Relaxed surfaces of SeS2Mg3 (Immm)

Miller indices refer to the conventional cell with roughly a = 3.7 Å, b = 11.2 Å, c = 5.3 Å. A slab's termination, or an adsorbate's site, needn't be the most stable one. Unless it was free, the lattice is the bulk crystal's, which may come from another functional.

A (130) slab (15 Mg, 10 S and 5 Se atoms), relaxed in r2SCAN+rVV10:
30
Lattice="5.2861 0 0 -2.6431 7.9173 0 0 0 25.0018" pbc="T T F"
Se 0 5.29 7.016
S 0 -0.001 7.199
S 2.643 2.618 7.197
Mg 0 2.566 7.302
Mg 2.643 0.069 7.378
Mg 2.643 5.256 7.354
Mg 2.643 2.622 9.822
Mg 0 5.342 9.837
Mg 2.643 7.861 9.767
Se 0 2.658 9.902
S 2.643 5.272 9.862
S 0 7.904 9.885
Mg 2.643 5.204 12.424
Se 0 0 12.501
Mg 2.643 0 12.501
S 2.643 2.633 12.511
S 0 5.284 12.491
Mg 0 2.713 12.578
S 2.643 0.014 15.117
S 0 2.645 15.14
Se 2.643 5.259 15.1
Mg 0 0.056 15.235
Mg 2.643 2.575 15.164
Mg 0 5.296 15.179
Mg 0 2.661 17.648
Mg 0 7.849 17.623
Mg 2.643 5.351 17.7
S 0 0.001 17.802
S 0 5.299 17.805
Se 2.643 2.628 17.986

A (001) slab (15 Mg, 10 S and 5 Se atoms), relaxed in r2SCAN+rVV10:
30
Lattice="3.7299 0 0 0 11.2036 0 0 0 24.8923" pbc="T T F"
Se 0 0 7.002
S 0 3.758 7.122
S 0 7.445 7.122
Mg 1.865 1.953 7.299
Mg 1.865 5.602 7.264
Mg 1.865 9.251 7.299
Mg 0 0 9.722
S 1.865 1.858 9.813
Mg 0 3.659 9.764
Se 1.865 5.602 9.841
Mg 0 7.545 9.764
S 1.865 9.345 9.813
Se 0 0 12.446
Mg 1.865 1.946 12.446
S 0 3.727 12.446
Mg 1.865 5.602 12.446
S 0 7.477 12.446
Mg 1.865 9.258 12.446
S 1.865 1.858 15.079
Mg 0 3.659 15.129
Se 1.865 5.602 15.051
Mg 0 7.545 15.129
S 1.865 9.345 15.079
Mg 0 0 15.17
Mg 1.865 1.953 17.594
Mg 1.865 5.602 17.628
Mg 1.865 9.251 17.594
S 0 3.758 17.77
S 0 7.445 17.77
Se 0 0 17.89

A (010) slab (18 Mg, 12 S and 6 Se atoms), relaxed in r2SCAN+rVV10:
36
Lattice="5.2861 0 0 0 7.4599 0 0 0 31.1254" pbc="T T F"
Se 2.643 1.867 7.099
Mg 0 1.866 7.509
S 0 0.003 9.056
Mg 2.643 0.168 9.15
S 0 3.726 9.06
Mg 2.643 3.562 9.151
Mg 0 5.595 10.739
S 2.643 5.594 10.741
Mg 0 1.865 10.826
S 2.643 1.865 10.997
Se 0 3.751 12.774
Mg 2.643 3.751 12.773
Se 0 7.437 12.76
Mg 2.643 7.438 12.773
S 2.643 1.863 14.632
S 2.643 5.596 14.612
Mg 0 1.857 14.702
Mg 0 5.602 14.723
Mg 2.643 0.008 16.423
Mg 2.643 3.722 16.402
S 0 0.002 16.493
S 0 3.729 16.513
Mg 0 1.887 18.353
Se 2.643 1.888 18.365
Mg 0 5.574 18.352
Se 2.643 5.574 18.352
S 0 0 20.129
Mg 2.643 0 20.299
S 0 3.731 20.384
Mg 2.643 3.73 20.386
Mg 0 1.697 21.975
Mg 0 5.762 21.974
S 2.643 1.862 22.07
S 2.643 5.599 22.066
Mg 2.643 -0.001 23.617
Se 0 7.458 24.026
